Relaxed structures from a DFT study of Pt on Mg's site in MgO (Fm-3m)

They can include metastable forms and reference structures, such as a clean host or a free molecule. Learned potentials proposed many of the starting structures, and made any amorphous part.

A periodic cell (Mg79O80Pt, net moment 2 μB), relaxed in DD-r2SCAN (33.3% exact exchange):
160
Lattice="4.1658 8.3316 -8.3316 8.3316 8.3316 4.1658 8.3316 -8.3316 4.1658" pbc="T T T"
Mg 4.167 6.245 -6.253
Mg 6.247 8.332 -6.251
O 8.33 4.175 -6.236
O 6.248 6.249 -6.248
Mg 8.329 6.252 -6.244
O 8.329 8.332 -6.245
O 8.329 2.083 -4.159
Mg 10.414 2.083 -4.165
O 2.084 4.164 -4.165
Mg 4.166 4.162 -4.17
O 6.248 4.164 -4.163
Mg 8.331 4.171 -4.161
O 10.414 4.167 -4.165
O 4.166 6.236 -4.174
Mg 6.247 6.245 -4.164
Mg 10.414 6.249 -4.165
O 8.33 6.251 -4.163
O 6.244 8.336 -4.16
Mg 8.334 8.332 -4.162
O 10.414 8.33 -4.165
O 8.343 10.414 -4.172
Mg 10.414 10.414 -4.165
O 12.485 10.414 -4.159
O 10.414 12.499 -4.165
Mg 6.253 0.004 -2.082
O 8.335 0.001 -2.081
Mg 10.417 0.001 -2.085
O 12.498 -0.009 -2.095
O 2.083 2.083 -2.08
Mg 4.165 2.083 -2.082
O 6.247 2.083 -2.084
Mg 8.33 2.083 -2.085
O 10.408 2.083 -2.094
Mg 12.499 2.083 -2.123
O 14.589 2.083 -2.094
O 4.165 4.157 -2.082
Mg 6.253 4.162 -2.082
O 8.335 4.165 -2.081
Mg 10.417 4.165 -2.085
O 12.498 4.175 -2.095
Mg 14.579 4.165 -2.085
O 16.661 4.165 -2.079
O 6.257 6.236 -2.082
Mg 8.335 6.245 -2.081
O 10.416 6.246 -2.082
O 14.58 6.249 -2.082
Mg 16.661 6.245 -2.078
Mg 12.498 6.252 -2.087
Mg 6.26 8.319 -2.082
O 8.343 8.323 -2.081
Mg 10.418 8.326 -2.082
O 12.498 8.332 -2.086
Mg 14.58 8.332 -2.079
O 16.661 8.323 -2.07
Mg 8.372 10.414 -2.08
O 10.42 10.414 -2.08
Mg 12.495 10.414 -2.081
O 14.57 10.414 -2.071
Mg 10.418 12.503 -2.082
O 12.498 12.496 -2.086
Mg 14.58 12.497 -2.079
Mg 16.66 10.414 -2.042
O 12.497 2.083 -0.126
Mg 6.247 -2.079 0
O 8.331 -2.083 0.001
Mg 10.415 -2.086 0.001
O 2.082 0.002 -0.002
Mg 4.165 0.004 0.005
O 6.246 0.002 0.001
Mg 8.328 0 0.001
O 10.419 0.004 0.005
Mg 12.497 -0.013 -0.011
Mg 2.087 2.083 -0.003
O 4.167 2.083 -0.001
Mg 6.245 2.083 -0.004
O 8.32 2.083 -0.009
Mg 10.403 2.083 -0.011
Mg 14.592 2.083 -0.01
Mg 4.165 4.162 0.005
O 6.246 4.164 0.001
Mg 8.328 4.165 0.001
O 10.419 4.162 0.005
Mg 12.497 4.178 -0.011
O 14.575 4.162 0.006
Mg 16.665 4.165 0.003
Mg 6.247 6.245 0
O 8.331 6.249 0.001
O 16.662 6.246 0.003
Mg 18.745 6.249 0.001
Mg 10.415 6.252 0.001
O 12.497 6.261 -0.008
Mg 14.579 6.252 0.002
Mg 8.334 8.332 0
O 10.416 8.333 0
Mg 12.497 8.336 -0.004
O 14.58 8.333 0.003
Mg 16.663 8.326 0.005
O 18.745 8.33 0.001
Mg 10.417 10.414 0.005
O 12.495 10.414 0.002
Mg 14.575 10.414 0.004
Mg 6.245 -4.166 2.086
O 8.327 -4.167 2.082
Mg 10.409 -4.17 2.083
O 6.246 -2.086 2.083
Mg 8.327 -2.086 2.082
O 10.405 -2.096 2.083
Mg 12.497 -2.125 2.083
O 12.497 -0.127 2.083
Mg 6.243 -0.005 2.083
O 8.319 -0.009 2.082
Mg 10.402 -0.013 2.083
Mg 4.167 2.083 2.082
O 6.242 2.083 2.081
Mg 8.29 2.083 2.081
O 10.288 2.083 2.083
Pt 12.497 2.083 2.083
O 14.706 2.083 2.084
Mg 6.243 4.171 2.083
O 8.319 4.175 2.082
Mg 10.402 4.178 2.083
Mg 14.591 4.178 2.084
O 16.675 4.175 2.085
O 12.497 4.293 2.083
O 6.246 6.251 2.083
Mg 8.327 6.252 2.082
O 10.405 6.261 2.083
Mg 12.497 6.291 2.083
O 14.589 6.261 2.084
Mg 16.667 6.252 2.085
O 18.748 6.251 2.084
O 8.327 8.332 2.082
Mg 10.409 8.336 2.083
O 12.497 8.34 2.083
O 8.333 -6.249 4.16
Mg 8.331 -4.161 4.162
O 10.414 -4.167 4.164
O 8.332 -2.08 4.164
Mg 10.415 -2.086 4.165
O 12.496 -2.096 4.175
Mg 8.328 0.001 4.164
O 10.418 0.004 4.161
Mg 12.496 -0.013 4.178
O 14.575 0.004 4.162
Mg 10.402 2.083 4.177
Mg 14.591 2.083 4.178
O 16.674 2.083 4.176
Mg 8.328 4.165 4.164
O 10.418 4.162 4.161
Mg 12.496 4.178 4.178
O 14.575 4.162 4.162
Mg 16.665 4.165 4.166
O 8.332 6.246 4.164
Mg 10.415 6.252 4.165
O 12.496 6.261 4.175
Mg 8.331 8.326 4.162
O 12.496 2.083 4.292
Mg 14.577 0.001 6.252
O 14.586 2.083 6.261
Mg 16.663 2.083 6.251

A periodic cell (Mg79O80Pt, charge +2), relaxed in r2SCAN:
160
Lattice="4.2038 8.4076 -8.4076 8.4076 8.4076 4.2038 8.4076 -8.4076 4.2038" pbc="T T T"
O 8.406 4.204 -6.305
Mg 4.202 6.263 -6.264
O 6.291 6.318 -6.319
Mg 6.345 8.408 -6.264
Pt 12.61 0 -4.203
O 12.61 2.041 -4.203
O 8.411 2.089 -4.203
Mg 10.467 2.144 -4.203
Mg 4.201 4.197 -4.195
O 6.3 4.205 -4.206
Mg 8.398 4.211 -4.204
O 10.522 4.199 -4.204
Mg 12.61 4.273 -4.203
O 4.202 6.319 -4.208
Mg 6.307 6.301 -4.196
O 8.403 6.307 -4.21
Mg 10.505 6.315 -4.205
O 12.61 6.317 -4.203
O 6.288 8.408 -4.211
Mg 8.413 8.408 -4.201
O 10.505 8.408 -4.208
Mg 12.61 8.408 -4.203
O 8.403 10.508 -4.21
Mg 10.505 10.5 -4.205
O 12.61 10.499 -4.203
Mg 12.61 12.542 -4.203
O 10.522 12.616 -4.204
O 12.61 14.774 -4.203
O 12.61 0 -2.162
Mg 6.304 0 -2.101
O 8.414 0 -2.117
Mg 10.468 0 -2.06
O 2.087 2.089 -2.087
Mg 4.209 2.106 -2.103
O 6.304 2.101 -2.101
Mg 8.4 2.107 -2.099
O 10.522 2.089 -2.115
Mg 12.61 2.144 -2.06
O 14.698 2.089 -2.115
O 4.2 4.202 -2.097
Mg 6.304 4.204 -2.101
O 8.409 4.202 -2.105
Mg 10.504 4.212 -2.099
O 12.609 4.199 -2.114
Mg 14.714 4.212 -2.097
O 16.814 4.204 -2.101
O 6.304 6.307 -2.101
Mg 8.406 6.302 -2.111
O 10.506 6.306 -2.103
Mg 12.608 6.315 -2.098
O 14.71 6.306 -2.098
Mg 16.806 6.302 -2.104
O 8.403 8.408 -2.114
Mg 10.512 8.408 -2.111
O 12.605 8.408 -2.098
Mg 14.702 8.408 -2.104
O 16.82 8.408 -2.084
Mg 8.406 10.514 -2.111
O 10.506 10.509 -2.103
Mg 12.608 10.5 -2.098
O 14.71 10.509 -2.098
Mg 16.806 10.513 -2.104
Mg 10.504 12.603 -2.099
O 12.609 12.616 -2.114
Mg 14.714 12.603 -2.097
Mg 8.407 8.408 -0.066
O 10.508 -4.204 0.001
Mg 6.314 -2.106 0.001
O 8.413 -2.101 -0.003
Mg 10.506 -2.105 0.009
O 2.039 0 0.001
Mg 4.27 0 0.002
O 6.318 0 -0.002
Mg 8.405 0 0.007
O 10.525 0 -0.005
Mg 2.142 2.144 0.001
O 4.198 2.089 0.001
Mg 6.314 2.106 0.001
O 8.413 2.101 -0.003
Mg 10.506 2.106 0.009
O 12.61 2.089 -0.004
Mg 14.714 2.106 0.008
Mg 4.21 4.211 0.002
O 6.309 4.205 0.004
Mg 8.408 4.197 -0.007
O 10.508 4.204 0.001
Mg 12.609 4.211 0.009
O 14.708 4.202 -0.002
Mg 16.806 4.197 0
Mg 6.302 6.301 -0.006
O 8.407 6.319 0.006
Mg 10.511 6.302 -0.007
O 12.603 6.307 0.004
Mg 14.702 6.302 0.001
O 16.819 6.319 0.001
Mg 18.875 6.263 0.001
O 10.491 8.408 0.007
Mg 12.612 8.408 -0.006
O 14.699 8.408 0.004
Mg 16.747 8.408 0
O 18.977 8.408 0.001
Mg 10.511 10.513 -0.007
O 12.603 10.508 0.004
Mg 14.702 10.514 0.001
Mg 12.609 0 0.069
Mg 6.302 -4.195 2.099
O 8.408 -4.208 2.116
Mg 10.512 -4.195 2.101
Mg 4.211 -2.105 2.106
O 6.306 -2.101 2.1
Mg 8.408 -2.092 2.1
O 10.511 -2.101 2.105
Mg 12.61 -2.106 2.113
O 4.196 0 2.086
Mg 6.315 0 2.106
O 8.412 0 2.099
Mg 10.505 0 2.113
O 12.613 0 2.116
Mg 14.712 0 2.103
Mg 4.211 2.106 2.106
O 6.306 2.101 2.1
Mg 8.408 2.092 2.1
O 10.511 2.101 2.105
Mg 12.61 2.106 2.113
O 14.712 2.101 2.103
Mg 6.302 4.195 2.099
O 8.408 4.209 2.116
Mg 10.512 4.195 2.101
O 12.607 4.205 2.107
Mg 14.712 4.204 2.103
O 16.817 4.205 2.099
O 6.318 6.318 2.117
Mg 8.407 6.264 2.062
O 10.494 6.318 2.117
Mg 12.617 6.301 2.1
O 14.712 6.307 2.103
Mg 16.807 6.301 2.105
O 18.93 6.318 2.089
Mg 10.548 8.408 2.062
O 12.602 8.408 2.119
O 8.406 8.408 2.164
O 10.495 -4.208 4.206
Mg 10.511 -2.092 4.207
O 12.614 -2.101 4.212
O 10.512 0 4.21
Mg 12.604 0 4.203
O 14.728 0 4.213
Mg 10.511 2.092 4.207
O 12.614 2.101 4.212
Mg 14.71 2.107 4.198
O 16.814 2.089 4.21
O 10.495 4.209 4.206
Mg 12.618 4.197 4.206
O 14.716 4.202 4.208
Mg 16.815 4.211 4.197
Mg 10.55 6.263 4.205
O 12.605 6.319 4.205
Mg 14.672 0 6.266
O 14.726 2.089 6.321
Mg 16.814 2.144 6.265

A periodic cell (Mg79O80Pt, charge +1, net moment 1 μB), relaxed in r2SCAN:
160
Lattice="4.2038 8.4076 -8.4076 8.4076 8.4076 4.2038 8.4076 -8.4076 4.2038" pbc="T T T"
O 8.406 4.204 -6.305
Mg 4.202 6.281 -6.279
O 6.3 6.318 -6.316
Mg 6.357 8.408 -6.303
Pt 12.61 0 -4.203
O 8.381 2.113 -4.204
Mg 10.455 2.104 -4.203
O 12.61 2.074 -4.203
Mg 4.201 4.204 -4.199
O 6.296 4.214 -4.207
Mg 8.397 4.209 -4.204
O 10.515 4.193 -4.203
Mg 12.61 4.242 -4.203
O 4.2 6.318 -4.209
Mg 6.307 6.308 -4.202
O 8.407 6.305 -4.205
Mg 10.508 6.308 -4.202
O 12.61 6.307 -4.203
O 6.297 8.408 -4.213
Mg 8.416 8.408 -4.201
O 10.513 8.408 -4.2
Mg 12.61 8.408 -4.203
O 8.407 10.51 -4.205
Mg 10.508 10.507 -4.202
O 12.61 10.508 -4.203
O 10.515 12.622 -4.203
Mg 12.61 12.574 -4.203
O 12.61 14.741 -4.203
Mg 6.305 0 -2.101
O 8.385 0 -2.093
Mg 10.456 0 -2.099
O 12.609 0 -2.128
O 2.097 2.092 -2.09
Mg 4.216 2.106 -2.101
O 6.305 2.109 -2.101
Mg 8.393 2.106 -2.1
O 10.512 2.092 -2.112
Mg 12.609 2.127 -2.076
O 14.707 2.09 -2.112
O 4.202 4.207 -2.101
Mg 6.305 4.21 -2.101
O 8.407 4.207 -2.101
Mg 10.504 4.205 -2.102
O 12.608 4.195 -2.111
Mg 14.714 4.202 -2.102
O 16.814 4.204 -2.101
O 6.305 6.311 -2.101
Mg 8.407 6.304 -2.106
O 10.508 6.305 -2.101
Mg 12.608 6.308 -2.1
O 14.703 6.3 -2.104
Mg 16.798 6.303 -2.103
O 8.406 8.408 -2.106
Mg 10.513 8.408 -2.105
O 12.606 8.408 -2.1
Mg 14.699 8.408 -2.109
O 16.789 8.408 -2.111
Mg 8.407 10.511 -2.106
O 10.508 10.511 -2.101
Mg 12.608 10.507 -2.1
O 14.703 10.515 -2.104
Mg 16.798 10.512 -2.103
Mg 10.504 12.61 -2.102
O 12.607 12.621 -2.111
Mg 14.714 12.613 -2.102
O 10.508 -4.204 0.001
Mg 6.316 -2.112 0.003
O 8.411 -2.106 0.001
Mg 10.504 -2.102 0.003
O 2.267 0 0.001
Mg 4.278 0 0.004
O 6.321 0 0.006
Mg 8.402 0 0.005
O 10.515 0 -0.008
Mg 12.608 0 0.04
Mg 2.154 2.104 0.001
O 4.228 2.113 0.002
Mg 6.316 2.112 0.003
O 8.411 2.106 0.001
Mg 10.504 2.102 0.003
O 12.608 2.09 -0.005
Mg 14.715 2.099 0.001
Mg 4.212 4.209 0.002
O 6.313 4.215 0.005
Mg 8.409 4.204 -0.003
O 10.508 4.204 0.001
Mg 12.608 4.204 0.005
O 14.704 4.193 -0.003
Mg 16.805 4.199 0
Mg 6.302 6.308 0.001
O 8.409 6.318 0.007
Mg 10.513 6.306 -0.001
O 12.606 6.301 0.001
Mg 14.701 6.296 -0.001
O 16.789 6.294 0
Mg 18.863 6.304 0.001
Mg 8.409 8.408 -0.038
O 10.501 8.408 0.01
Mg 12.614 8.408 -0.003
O 14.696 8.408 -0.004
Mg 16.739 8.408 -0.002
O 18.75 8.408 0.001
Mg 10.513 10.51 -0.001
O 12.606 10.514 0.001
Mg 14.701 10.52 -0.001
Mg 6.303 -4.205 2.104
O 8.409 -4.213 2.113
Mg 10.513 -4.202 2.104
Mg 4.219 -2.104 2.105
O 6.314 -2.107 2.106
Mg 8.409 -2.1 2.102
O 10.509 -2.103 2.103
Mg 12.609 -2.104 2.108
O 4.228 0 2.113
Mg 6.318 0 2.111
O 8.411 0 2.102
Mg 10.504 0 2.107
O 12.61 0 2.108
Mg 14.712 0 2.103
Mg 4.219 2.104 2.105
O 6.314 2.107 2.106
Mg 8.409 2.1 2.102
O 10.509 2.103 2.103
Mg 12.609 2.104 2.108
O 14.712 2.097 2.103
Mg 6.303 4.205 2.104
O 8.409 4.213 2.113
Mg 10.513 4.202 2.104
O 12.609 4.201 2.103
Mg 14.712 4.198 2.103
O 16.815 4.201 2.103
O 6.31 6.318 2.114
Mg 8.408 6.281 2.078
O 10.505 6.316 2.114
Mg 12.624 6.301 2.102
O 14.712 6.299 2.103
Mg 16.801 6.301 2.103
O 18.92 6.316 2.092
O 8.408 8.408 2.13
Mg 10.561 8.408 2.101
O 12.632 8.408 2.095
O 10.501 -4.214 4.205
Mg 10.508 -2.099 4.204
O 12.61 -2.102 4.207
O 10.503 0 4.202
Mg 12.601 0 4.203
O 14.72 0 4.215
Mg 10.508 2.1 4.204
O 12.61 2.102 4.207
Mg 14.709 2.099 4.204
O 16.816 2.09 4.211
O 10.501 4.214 4.205
Mg 12.619 4.199 4.206
O 14.721 4.193 4.209
Mg 16.816 4.204 4.201
Mg 10.561 6.304 4.205
O 12.636 6.294 4.206
Mg 14.66 0 6.305
O 14.717 2.09 6.318
Mg 16.815 2.127 6.282

A periodic cell (Mg79O80Pt, net moment 2 μB), relaxed in r2SCAN:
160
Lattice="4.2038 8.4076 -8.4076 8.4076 8.4076 4.2038 8.4076 -8.4076 4.2038" pbc="T T T"
O 8.406 4.212 -6.293
Mg 4.205 6.303 -6.309
O 6.305 6.306 -6.305
Mg 8.405 6.309 -6.301
Mg 6.304 8.408 -6.308
O 8.405 8.408 -6.301
O 8.405 2.102 -4.196
Mg 10.509 2.102 -4.203
O 2.104 4.202 -4.203
Mg 4.204 4.199 -4.209
O 6.305 4.202 -4.201
Mg 8.407 4.21 -4.198
O 10.509 4.205 -4.203
O 4.204 6.293 -4.212
Mg 6.304 6.302 -4.202
O 8.406 6.309 -4.201
Mg 10.509 6.306 -4.203
O 6.3 8.412 -4.198
Mg 8.409 8.408 -4.2
O 10.509 8.406 -4.203
O 8.419 10.51 -4.209
Mg 10.509 10.51 -4.203
O 12.599 10.509 -4.197
O 10.509 12.613 -4.203
Mg 6.31 0.004 -2.101
O 8.411 0.001 -2.1
Mg 10.512 0.001 -2.104
O 12.612 -0.009 -2.114
O 2.102 2.102 -2.1
Mg 4.203 2.102 -2.101
O 6.304 2.102 -2.103
Mg 8.407 2.102 -2.103
O 10.503 2.102 -2.113
Mg 12.613 2.102 -2.146
O 14.722 2.102 -2.113
O 4.203 4.194 -2.101
Mg 6.31 4.199 -2.101
O 8.411 4.203 -2.1
Mg 10.512 4.203 -2.104
O 12.612 4.212 -2.114
Mg 14.712 4.203 -2.104
O 16.813 4.203 -2.098
O 6.314 6.293 -2.101
Mg 8.411 6.303 -2.1
O 10.511 6.303 -2.101
Mg 12.613 6.309 -2.105
O 14.713 6.306 -2.101
Mg 16.813 6.303 -2.097
Mg 6.315 8.397 -2.101
O 8.42 8.399 -2.1
Mg 10.514 8.402 -2.101
O 12.613 8.408 -2.105
Mg 14.714 8.408 -2.099
O 16.813 8.399 -2.089
Mg 8.452 10.509 -2.099
O 10.516 10.51 -2.099
Mg 12.609 10.51 -2.101
O 14.703 10.509 -2.09
Mg 16.812 10.51 -2.056
Mg 10.514 12.617 -2.101
O 12.613 12.611 -2.105
Mg 14.714 12.611 -2.099
O 12.611 2.102 -0.133
Mg 6.304 -2.099 0
O 8.407 -2.102 0.001
Mg 10.51 -2.105 0.001
O 2.101 0.002 -0.002
Mg 4.202 0.004 0.006
O 6.303 0.002 0.001
Mg 8.404 0.001 0.002
O 10.514 0.004 0.005
Mg 12.611 -0.01 -0.009
Mg 2.106 2.102 -0.003
O 4.205 2.102 0
Mg 6.301 2.102 -0.004
O 8.396 2.102 -0.009
Mg 10.5 2.102 -0.009
Mg 14.723 2.102 -0.008
Mg 4.202 4.199 0.006
O 6.303 4.202 0.001
Mg 8.404 4.203 0.002
O 10.514 4.2 0.005
Mg 12.611 4.214 -0.009
O 14.708 4.2 0.006
Mg 16.817 4.203 0.004
Mg 6.303 6.302 0
O 8.407 6.306 0.001
Mg 10.51 6.309 0.001
O 12.612 6.319 -0.008
Mg 14.712 6.309 0.002
O 16.814 6.303 0.003
Mg 18.916 6.306 0.001
Mg 8.41 8.408 -0.001
O 10.511 8.409 0
Mg 12.612 8.412 -0.005
O 14.713 8.409 0.003
Mg 16.815 8.402 0.006
O 18.916 8.406 0.001
Mg 10.513 10.51 0.006
O 12.609 10.51 0.002
Mg 14.708 10.51 0.004
Mg 6.302 -4.204 2.105
O 8.403 -4.205 2.101
Mg 10.504 -4.208 2.102
O 6.303 -2.105 2.102
Mg 8.403 -2.105 2.101
O 10.5 -2.115 2.102
Mg 12.611 -2.149 2.102
O 12.611 -0.135 2.102
Mg 6.3 -0.006 2.103
O 8.394 -0.009 2.101
Mg 10.499 -0.01 2.102
Mg 4.205 2.102 2.102
O 6.298 2.102 2.1
Mg 8.362 2.102 2.1
O 10.375 2.102 2.102
Pt 12.611 2.102 2.102
O 14.846 2.102 2.103
Mg 6.3 4.21 2.103
O 8.394 4.212 2.101
Mg 10.499 4.214 2.102
Mg 14.722 4.214 2.103
O 16.827 4.212 2.104
O 12.611 4.338 2.102
O 6.303 6.309 2.102
Mg 8.403 6.309 2.101
O 10.5 6.319 2.102
O 14.721 6.319 2.103
Mg 16.819 6.309 2.104
O 18.919 6.309 2.103
Mg 12.611 6.352 2.102
O 8.403 8.408 2.101
Mg 10.504 8.412 2.102
O 12.611 8.417 2.102
O 8.409 -6.306 4.197
Mg 8.407 -4.198 4.199
O 10.509 -4.206 4.202
O 8.408 -2.099 4.202
Mg 10.51 -2.105 4.203
O 12.61 -2.115 4.213
Mg 8.405 0.001 4.201
O 10.514 0.004 4.199
Mg 12.61 -0.01 4.214
O 14.707 0.004 4.2
Mg 10.499 2.102 4.213
Mg 14.721 2.102 4.214
O 16.826 2.102 4.214
Mg 8.405 4.203 4.201
O 10.514 4.2 4.199
Mg 12.61 4.214 4.214
O 14.707 4.2 4.2
Mg 16.817 4.203 4.203
O 8.408 6.303 4.202
Mg 10.51 6.309 4.203
O 12.61 6.319 4.213
Mg 8.407 8.402 4.199
O 12.61 2.102 4.338
Mg 14.71 0.001 6.309
O 14.719 2.102 6.318
Mg 16.815 2.102 6.308
